Relaxed structures from a DFT study of Mo(C6H6)2 adsorbed on bare Mo(110)

They can include metastable forms and reference structures, such as a clean host or a free molecule. Learned potentials proposed many of the starting structures, and made any amorphous part.

A slab (C12H12Mo65), relaxed in r2SCAN+rVV10 with the first 32 atoms held:
89
Lattice="10.8912 0 0 -3.6304 10.2683 0 0 0 28" pbc="T T F"
Mo 0.908 1.284 5
Mo 3.63 1.284 5
Mo 6.353 1.284 5
Mo 9.076 1.284 5
Mo 0 3.851 5
Mo 2.723 3.851 5
Mo 5.446 3.851 5
Mo 8.168 3.851 5
Mo -0.908 6.418 5
Mo 1.815 6.418 5
Mo 4.538 6.418 5
Mo 7.261 6.418 5
Mo -1.815 8.985 5
Mo 0.908 8.985 5
Mo 3.63 8.985 5
Mo 6.353 8.985 5
Mo 0 0 7.223
Mo 2.723 0 7.223
Mo 5.446 0 7.223
Mo 8.168 0 7.223
Mo -0.908 2.567 7.223
Mo 1.815 2.567 7.223
Mo 4.538 2.567 7.223
Mo 7.261 2.567 7.223
Mo -1.815 5.134 7.223
Mo 0.908 5.134 7.223
Mo 3.63 5.134 7.223
Mo 6.353 5.134 7.223
Mo -2.723 7.701 7.223
Mo 0 7.701 7.223
Mo 2.723 7.701 7.223
Mo 5.446 7.701 7.223
Mo 0.921 1.321 9.403
Mo 6.36 1.254 9.417
Mo 9.063 1.284 9.442
Mo 5.449 3.823 9.436
Mo -0.016 3.867 9.449
Mo -1.82 8.992 9.445
Mo 0.914 8.98 9.449
Mo 3.633 1.277 9.452
Mo 2.724 3.856 9.451
Mo 8.149 3.878 9.457
Mo -0.932 6.443 9.471
Mo 1.813 6.417 9.457
Mo 4.557 6.387 9.462
Mo 7.25 6.42 9.528
Mo 3.664 8.961 9.471
Mo 6.37 8.975 9.464
Mo 0.064 0.063 11.536
Mo -0.856 2.546 11.52
Mo 2.781 0.002 11.556
Mo 4.51 2.541 11.551
Mo 7.276 2.537 11.618
Mo 1.823 2.599 11.566
Mo 0.894 5.135 11.576
Mo 3.626 5.112 11.572
Mo -0.005 7.735 11.591
Mo 2.706 7.674 11.573
Mo 1.849 10.241 11.577
Mo 4.515 10.237 11.616
Mo 6.282 5.052 11.697
Mo 9.039 5.163 11.732
Mo 5.439 7.659 11.758
Mo -2.672 7.757 11.792
H -1.284 4.118 13.352
C 5.732 9.18 13.423
H 7.579 2.431 13.474
C 7.389 3.658 13.523
C 7.217 9.373 13.452
H 0.276 0.166 13.663
H 5.134 10.071 13.741
C 8.615 4.406 13.882
H 5.273 3.661 14.14
Mo 7.239 6.168 14.062
H 4.25 7.725 14.171
C 5.314 7.952 14.155
C -2.87 8.425 14.248
H -1.817 8.679 14.344
C 6.261 4.048 14.365
C 8.848 4.995 15.159
C 6.021 7.606 15.345
H -1.057 5.357 15.424
C 7.394 7.896 15.426
C 6.477 4.641 15.627
C 7.757 5.068 16.044
H 5.487 7.187 16.188
H 5.625 4.8 16.277
H 7.955 7.747 16.34
H 7.868 5.55 17.007

A slab (C12H12Mo65), relaxed in r2SCAN+rVV10 with the first 32 atoms held:
89
Lattice="10.8912 0 0 -3.6304 10.2683 0 0 0 28" pbc="T T F"
Mo 0.908 1.284 5
Mo 3.63 1.284 5
Mo 6.353 1.284 5
Mo 9.076 1.284 5
Mo 0 3.851 5
Mo 2.723 3.851 5
Mo 5.446 3.851 5
Mo 8.168 3.851 5
Mo -0.908 6.418 5
Mo 1.815 6.418 5
Mo 4.538 6.418 5
Mo 7.261 6.418 5
Mo -1.815 8.985 5
Mo 0.908 8.985 5
Mo 3.63 8.985 5
Mo 6.353 8.985 5
Mo 0 0 7.223
Mo 2.723 0 7.223
Mo 5.446 0 7.223
Mo 8.168 0 7.223
Mo -0.908 2.567 7.223
Mo 1.815 2.567 7.223
Mo 4.538 2.567 7.223
Mo 7.261 2.567 7.223
Mo -1.815 5.134 7.223
Mo 0.908 5.134 7.223
Mo 3.63 5.134 7.223
Mo 6.353 5.134 7.223
Mo -2.723 7.701 7.223
Mo 0 7.701 7.223
Mo 2.723 7.701 7.223
Mo 5.446 7.701 7.223
Mo 3.637 1.291 9.447
Mo 9.098 1.27 9.43
Mo -0.005 3.84 9.41
Mo -0.917 6.424 9.44
Mo 1.824 6.414 9.438
Mo 7.255 6.415 9.439
Mo 0.901 8.991 9.444
Mo 3.635 8.995 9.417
Mo 0.925 1.281 9.46
Mo 6.332 1.292 9.455
Mo 2.744 3.833 9.488
Mo 5.431 3.861 9.536
Mo 8.152 3.87 9.458
Mo 4.557 6.402 9.485
Mo -1.818 8.989 9.453
Mo 6.363 8.973 9.456
Mo 5.421 0.004 11.542
Mo -1.815 5.14 11.527
Mo 0.878 5.134 11.543
Mo 2.742 0.01 11.6
Mo -0.889 2.542 11.569
Mo 1.854 2.526 11.58
Mo 7.307 2.478 11.583
Mo -2.717 7.699 11.597
Mo -0.039 7.728 11.558
Mo 2.714 7.712 11.57
Mo 5.496 7.67 11.581
Mo -3.613 10.247 11.592
Mo 4.561 10.239 11.575
Mo 4.528 2.596 11.816
Mo 3.534 5.199 11.802
Mo 6.32 5.203 11.817
H 8.627 1.596 12.67
C 6.49 2.972 13.49
H 7.68 4.871 13.463
C 2.023 5.309 13.518
H 0.903 5.573 13.511
C 2.866 6.506 13.543
H 2.239 7.469 13.532
H 5.296 1.194 13.98
C 6.953 4.227 14.031
C 5.656 2.163 14.326
Mo 4.774 4.275 14.35
H 1.844 3.313 14.402
C 2.385 4.255 14.469
C 3.945 6.488 14.533
H 4.65 7.315 14.519
C 6.732 4.588 15.39
C 5.386 2.547 15.669
C 2.985 4.595 15.705
C 3.787 5.762 15.739
H 7.133 5.517 15.778
C 5.989 3.709 16.208
H 4.753 1.924 16.289
H 2.903 3.95 16.572
H 4.334 6.032 16.635
H 5.758 4.001 17.227

A slab (C12H12Mo65), relaxed in r2SCAN+rVV10 with the first 32 atoms held:
89
Lattice="10.8912 0 0 -3.6304 10.2683 0 0 0 28" pbc="T T F"
Mo 0.908 1.284 5
Mo 3.63 1.284 5
Mo 6.353 1.284 5
Mo 9.076 1.284 5
Mo 0 3.851 5
Mo 2.723 3.851 5
Mo 5.446 3.851 5
Mo 8.168 3.851 5
Mo -0.908 6.418 5
Mo 1.815 6.418 5
Mo 4.538 6.418 5
Mo 7.261 6.418 5
Mo -1.815 8.985 5
Mo 0.908 8.985 5
Mo 3.63 8.985 5
Mo 6.353 8.985 5
Mo 0 0 7.223
Mo 2.723 0 7.223
Mo 5.446 0 7.223
Mo 8.168 0 7.223
Mo -0.908 2.567 7.223
Mo 1.815 2.567 7.223
Mo 4.538 2.567 7.223
Mo 7.261 2.567 7.223
Mo -1.815 5.134 7.223
Mo 0.908 5.134 7.223
Mo 3.63 5.134 7.223
Mo 6.353 5.134 7.223
Mo -2.723 7.701 7.223
Mo 0 7.701 7.223
Mo 2.723 7.701 7.223
Mo 5.446 7.701 7.223
Mo 3.612 1.237 9.398
Mo 9.083 1.314 9.393
Mo -0.001 3.858 9.445
Mo -1.822 8.969 9.448
Mo 0.92 8.968 9.448
Mo 6.354 9.023 9.43
Mo 0.914 1.294 9.451
Mo 6.366 1.28 9.458
Mo 2.733 3.84 9.462
Mo 5.436 3.85 9.459
Mo 8.145 3.879 9.467
Mo -0.902 6.414 9.461
Mo 1.823 6.397 9.456
Mo 4.549 6.411 9.511
Mo 7.244 6.443 9.463
Mo 3.642 8.971 9.461
Mo -0.002 0.036 11.548
Mo 5.429 0.018 11.535
Mo 4.495 2.496 11.628
Mo 7.346 2.524 11.595
Mo 1.783 2.577 11.582
Mo 9.969 2.563 11.574
Mo 0.914 5.108 11.593
Mo -1.804 5.159 11.594
Mo -2.716 7.728 11.567
Mo 0.013 7.698 11.578
Mo -0.898 10.231 11.594
Mo 8.175 0.008 11.677
Mo 3.559 5.113 11.723
Mo 2.717 7.644 11.727
Mo 5.527 7.84 11.651
Mo 6.411 5.103 11.793
H 5.087 6.206 12.493
H 3.03 1.611 12.688
C 4.917 3.713 13.264
H 2.061 8.797 13.258
C 6.378 3.666 13.416
C 4.297 9.187 13.546
H 6.879 2.649 13.557
C 3.021 8.573 13.868
C 7.02 4.764 14.088
Mo 4.456 6.887 14.061
C 4.147 4.45 14.27
H 8.09 4.708 14.278
H 6.321 9.346 14.36
H 3.136 4.113 14.481
C 5.323 8.966 14.533
C 6.215 5.525 15.021
C 2.728 7.898 15.098
C 4.877 5.117 15.297
H 1.735 7.502 15.271
H 6.747 6.092 15.775
C 5.026 8.349 15.774
C 3.745 7.838 16.069
H 4.452 5.248 16.284
H 5.825 8.208 16.492
H 3.573 7.325 17.006

A slab (C12H12Mo65), relaxed in rev-vdW-DF2 with the first 32 atoms held:
89
Lattice="10.9054 0 0 -3.6351 10.2817 0 0 0 28.0364" pbc="T T F"
Mo 0.909 1.286 5.007
Mo 3.635 1.286 5.007
Mo 6.361 1.286 5.007
Mo 9.088 1.286 5.007
Mo 0 3.856 5.007
Mo 2.727 3.856 5.007
Mo 5.453 3.856 5.007
Mo 8.179 3.856 5.007
Mo -0.909 6.426 5.007
Mo 1.817 6.426 5.007
Mo 4.544 6.426 5.007
Mo 7.27 6.426 5.007
Mo -1.817 8.997 5.007
Mo 0.909 8.997 5.007
Mo 3.635 8.997 5.007
Mo 6.361 8.997 5.007
Mo 0 0 7.232
Mo 2.727 0 7.232
Mo 5.453 0 7.232
Mo 8.179 0 7.232
Mo -0.909 2.57 7.232
Mo 1.817 2.57 7.232
Mo 4.544 2.57 7.232
Mo 7.27 2.57 7.232
Mo -1.817 5.141 7.232
Mo 0.909 5.141 7.232
Mo 3.635 5.141 7.232
Mo 6.361 5.141 7.232
Mo -2.727 7.711 7.232
Mo 0 7.711 7.232
Mo 2.727 7.711 7.232
Mo 5.453 7.711 7.232
Mo 0.926 1.306 9.421
Mo 6.353 1.27 9.412
Mo 9.082 1.292 9.446
Mo 5.453 3.833 9.437
Mo 3.63 1.276 9.463
Mo -0.005 3.872 9.459
Mo 2.733 3.854 9.467
Mo 8.161 3.875 9.466
Mo 1.813 6.429 9.482
Mo 4.565 6.403 9.486
Mo 7.269 6.432 9.523
Mo -0.926 6.452 9.481
Mo -1.828 9.001 9.472
Mo 0.91 8.986 9.477
Mo 3.652 8.967 9.467
Mo 6.384 8.996 9.463
Mo 8.116 0.031 11.534
Mo -0.846 2.534 11.514
Mo 4.522 2.537 11.582
Mo 1.824 2.579 11.592
Mo 7.253 2.591 11.639
Mo 0.906 5.143 11.588
Mo 3.641 5.101 11.58
Mo 0.002 7.736 11.618
Mo -3.567 10.273 11.608
Mo -0.894 10.264 11.608
Mo 1.82 10.275 11.586
Mo 6.288 5.051 11.703
Mo 9.061 5.178 11.714
Mo 2.772 7.716 11.653
Mo -2.703 7.725 11.8
Mo 5.458 7.687 11.761
H -1.205 4.105 13.279
C 5.322 9.235 13.38
H 7.695 2.469 13.491
C 7.491 3.672 13.627
C 6.794 9.251 13.56
H 4.803 10.231 13.572
H 10.828 0.041 13.668
C 4.551 8.052 13.777
C 8.732 4.445 13.853
H 3.465 8.232 13.937
Mo 7.231 6.119 13.986
H 5.46 3.553 14.473
C 6.453 3.985 14.602
C 7.346 8.392 14.615
C 5.207 7.183 14.758
C 9.037 5.163 15.057
H -2.613 8.693 15.069
H -0.88 5.608 15.184
H 4.57 6.481 15.303
C 6.411 7.632 15.381
C 6.761 4.681 15.792
C 8.037 5.253 16.037
H 6.636 7.358 16.41
H 5.959 4.863 16.511
H 8.213 5.82 16.952

A slab (C12H12Mo65), relaxed in vdW-DF2 with the first 32 atoms held:
89
Lattice="11.1831 0 0 -3.7277 10.5435 0 0 0 28.7504" pbc="T T F"
Mo 0.932 1.318 5.134
Mo 3.727 1.318 5.134
Mo 6.523 1.318 5.134
Mo 9.319 1.318 5.134
Mo 0 3.954 5.134
Mo 2.796 3.954 5.134
Mo 5.592 3.954 5.134
Mo 8.387 3.954 5.134
Mo -0.932 6.59 5.134
Mo 1.864 6.59 5.134
Mo 4.66 6.59 5.134
Mo 7.456 6.59 5.134
Mo -1.864 9.226 5.134
Mo 0.932 9.226 5.134
Mo 3.727 9.226 5.134
Mo 6.523 9.226 5.134
Mo 0 0 7.417
Mo 2.796 0 7.417
Mo 5.592 0 7.417
Mo 8.387 0 7.417
Mo -0.932 2.636 7.417
Mo 1.864 2.636 7.417
Mo 4.66 2.636 7.417
Mo 7.456 2.636 7.417
Mo -1.864 5.272 7.417
Mo 0.932 5.272 7.417
Mo 3.727 5.272 7.417
Mo 6.523 5.272 7.417
Mo -2.796 7.907 7.417
Mo 0 7.907 7.417
Mo 2.796 7.907 7.417
Mo 5.592 7.907 7.417
Mo 0.927 1.324 9.712
Mo 3.728 1.318 9.716
Mo 6.528 1.314 9.713
Mo 9.319 1.319 9.7
Mo 5.576 3.934 9.683
Mo -0.008 3.958 9.707
Mo 2.789 3.958 9.715
Mo 8.382 3.951 9.71
Mo -0.929 6.596 9.713
Mo 1.864 6.59 9.704
Mo 4.657 6.584 9.71
Mo 7.455 6.588 9.705
Mo -1.848 9.245 9.683
Mo 0.94 9.222 9.716
Mo 3.736 9.222 9.707
Mo 6.531 9.229 9.709
Mo 5.591 0 11.9
Mo 11.167 0.023 11.895
Mo 1.865 2.638 11.898
Mo 4.663 2.641 11.882
Mo 7.471 2.618 11.898
Mo -0.94 2.656 11.901
Mo 0.914 5.273 11.907
Mo 3.702 5.283 11.902
Mo 6.508 5.254 11.932
Mo -2.775 7.935 11.937
Mo 0.032 7.898 11.908
Mo 2.816 7.907 11.907
Mo -0.935 10.54 11.881
Mo 4.664 10.525 11.897
Mo -1.856 5.271 11.988
Mo 5.586 7.915 11.987
Mo 7.469 6.601 13.833
H -0.108 0.835 15.134
H 5.039 10.462 15.079
C 9.046 0.638 15.842
H 6.975 3.987 15.826
C 10.348 1.152 15.875
H 9.317 4.841 15.903
C 7.156 5.05 15.908
C 8.489 5.536 15.941
H 5.059 5.583 15.887
C 6.073 5.953 15.948
C 6.311 7.348 16.02
H 5.482 8.041 16.039
C 8.726 6.927 16.075
H -1.442 7.3 16.11
C 7.643 7.83 16.11
H 7.824 8.895 16.183
H 7.088 0.674 16.745
C 8.098 1.066 16.779
C -0.478 2.095 16.846
H 0.528 2.497 16.864
C 8.454 2.01 17.752
C 9.758 2.523 17.786
H 7.722 2.345 18.476
H 10.031 3.254 18.537

A slab (C12H12Mo65), relaxed in rev-vdW-DF2 with the first 32 atoms held:
89
Lattice="10.9054 0 0 -3.6351 10.2817 0 0 0 28.0364" pbc="T T F"
Mo 0.909 1.286 5.007
Mo 3.635 1.286 5.007
Mo 6.361 1.286 5.007
Mo 9.088 1.286 5.007
Mo 0 3.856 5.007
Mo 2.727 3.856 5.007
Mo 5.453 3.856 5.007
Mo 8.179 3.856 5.007
Mo -0.909 6.426 5.007
Mo 1.817 6.426 5.007
Mo 4.544 6.426 5.007
Mo 7.27 6.426 5.007
Mo -1.817 8.997 5.007
Mo 0.909 8.997 5.007
Mo 3.635 8.997 5.007
Mo 6.361 8.997 5.007
Mo 0 0 7.232
Mo 2.727 0 7.232
Mo 5.453 0 7.232
Mo 8.179 0 7.232
Mo -0.909 2.57 7.232
Mo 1.817 2.57 7.232
Mo 4.544 2.57 7.232
Mo 7.27 2.57 7.232
Mo -1.817 5.141 7.232
Mo 0.909 5.141 7.232
Mo 3.635 5.141 7.232
Mo 6.361 5.141 7.232
Mo -2.727 7.711 7.232
Mo 0 7.711 7.232
Mo 2.727 7.711 7.232
Mo 5.453 7.711 7.232
Mo 3.616 1.239 9.407
Mo 9.092 1.315 9.405
Mo 6.363 9.036 9.439
Mo 0.915 1.296 9.462
Mo 6.374 1.284 9.466
Mo 2.737 3.844 9.473
Mo -0.001 3.863 9.457
Mo 5.443 3.857 9.47
Mo 8.153 3.886 9.48
Mo -0.902 6.422 9.471
Mo 1.828 6.405 9.467
Mo 4.556 6.42 9.523
Mo 7.252 6.453 9.475
Mo -1.824 8.981 9.458
Mo 0.921 8.978 9.458
Mo 3.647 8.983 9.472
Mo 5.436 0.021 11.544
Mo -0.002 0.038 11.562
Mo 4.5 2.501 11.64
Mo 7.355 2.522 11.608
Mo 1.781 2.584 11.598
Mo 9.984 2.567 11.591
Mo 0.915 5.115 11.612
Mo -1.803 5.165 11.607
Mo -2.718 7.738 11.584
Mo 0.013 7.705 11.593
Mo -0.895 10.244 11.606
Mo 8.182 0.004 11.693
Mo 3.564 5.115 11.73
Mo 2.724 7.659 11.737
Mo 5.537 7.85 11.66
Mo 6.421 5.11 11.81
H 5.081 6.211 12.496
H 3.028 1.619 12.712
C 4.929 3.723 13.284
H 2.07 8.815 13.277
C 6.396 3.666 13.431
H 6.893 2.639 13.582
C 4.319 9.192 13.569
C 3.037 8.575 13.886
C 7.048 4.769 14.095
Mo 4.478 6.888 14.086
C 4.169 4.454 14.307
H 8.127 4.705 14.283
H 6.35 9.357 14.391
H 3.151 4.121 14.525
C 5.343 8.974 14.563
C 6.249 5.54 15.034
C 2.739 7.893 15.117
C 4.911 5.124 15.331
H 1.739 7.493 15.287
H 6.795 6.112 15.788
C 5.043 8.348 15.805
C 3.757 7.831 16.094
H 4.497 5.246 16.331
H 5.846 8.206 16.531
H 3.583 7.31 17.036

A slab (C12H12Mo65), relaxed in vdW-DF2 with the first 32 atoms held:
89
Lattice="11.1831 0 0 -3.7277 10.5435 0 0 0 28.7504" pbc="T T F"
Mo 0.932 1.318 5.134
Mo 3.727 1.318 5.134
Mo 6.523 1.318 5.134
Mo 9.319 1.318 5.134
Mo 0 3.954 5.134
Mo 2.796 3.954 5.134
Mo 5.592 3.954 5.134
Mo 8.387 3.954 5.134
Mo -0.932 6.59 5.134
Mo 1.864 6.59 5.134
Mo 4.66 6.59 5.134
Mo 7.456 6.59 5.134
Mo -1.864 9.226 5.134
Mo 0.932 9.226 5.134
Mo 3.727 9.226 5.134
Mo 6.523 9.226 5.134
Mo 0 0 7.417
Mo 2.796 0 7.417
Mo 5.592 0 7.417
Mo 8.387 0 7.417
Mo -0.932 2.636 7.417
Mo 1.864 2.636 7.417
Mo 4.66 2.636 7.417
Mo 7.456 2.636 7.417
Mo -1.864 5.272 7.417
Mo 0.932 5.272 7.417
Mo 3.727 5.272 7.417
Mo 6.523 5.272 7.417
Mo -2.796 7.907 7.417
Mo 0 7.907 7.417
Mo 2.796 7.907 7.417
Mo 5.592 7.907 7.417
Mo 3.704 1.267 9.647
Mo 0.934 1.321 9.705
Mo 6.54 1.321 9.729
Mo 9.319 1.348 9.656
Mo 2.81 3.932 9.717
Mo 0 3.955 9.695
Mo 5.582 3.95 9.733
Mo 8.368 3.977 9.72
Mo -0.925 6.583 9.706
Mo 1.872 6.568 9.72
Mo 7.444 6.612 9.695
Mo -1.867 9.205 9.7
Mo 0.943 9.214 9.696
Mo 3.749 9.214 9.724
Mo 6.516 9.258 9.692
Mo 4.667 6.587 9.763
Mo 5.569 0.029 11.831
Mo 11.171 0.027 11.851
Mo 7.569 2.6 11.934
Mo 10.246 2.616 11.893
Mo 1.839 2.654 11.885
Mo 0.918 5.236 11.903
Mo -1.837 5.291 11.874
Mo -2.78 7.904 11.867
Mo 0.004 7.908 11.879
Mo -0.915 10.5 11.903
Mo 4.62 2.589 11.974
Mo 6.501 5.208 12.047
Mo 2.763 7.802 12.012
Mo 5.666 7.922 11.958
Mo 4.668 10.51 12.042
Mo 3.66 5.307 12.059
H 3.103 1.682 13.014
H 6.22 6.75 13.455
C 5.132 3.857 13.647
H 7.03 2.754 13.867
H 2.211 9.268 13.914
C 6.576 3.793 13.955
C 4.409 9.564 14.064
Mo 4.468 7.144 14.27
C 3.122 9.013 14.471
H 3.235 4.345 14.636
C 4.287 4.603 14.579
H 6.489 9.566 14.727
C 5.484 9.245 14.97
C 7.096 4.395 15.174
H 8.14 4.231 15.42
C 4.867 5.245 15.718
C 2.897 8.331 15.714
C 6.277 5.106 16.006
H 1.899 8.008 15.978
C 5.291 8.533 16.184
H 4.208 5.458 16.55
C 3.995 8.094 16.559
H 6.14 8.318 16.818
H 6.668 5.548 16.915
H 3.862 7.545 17.482
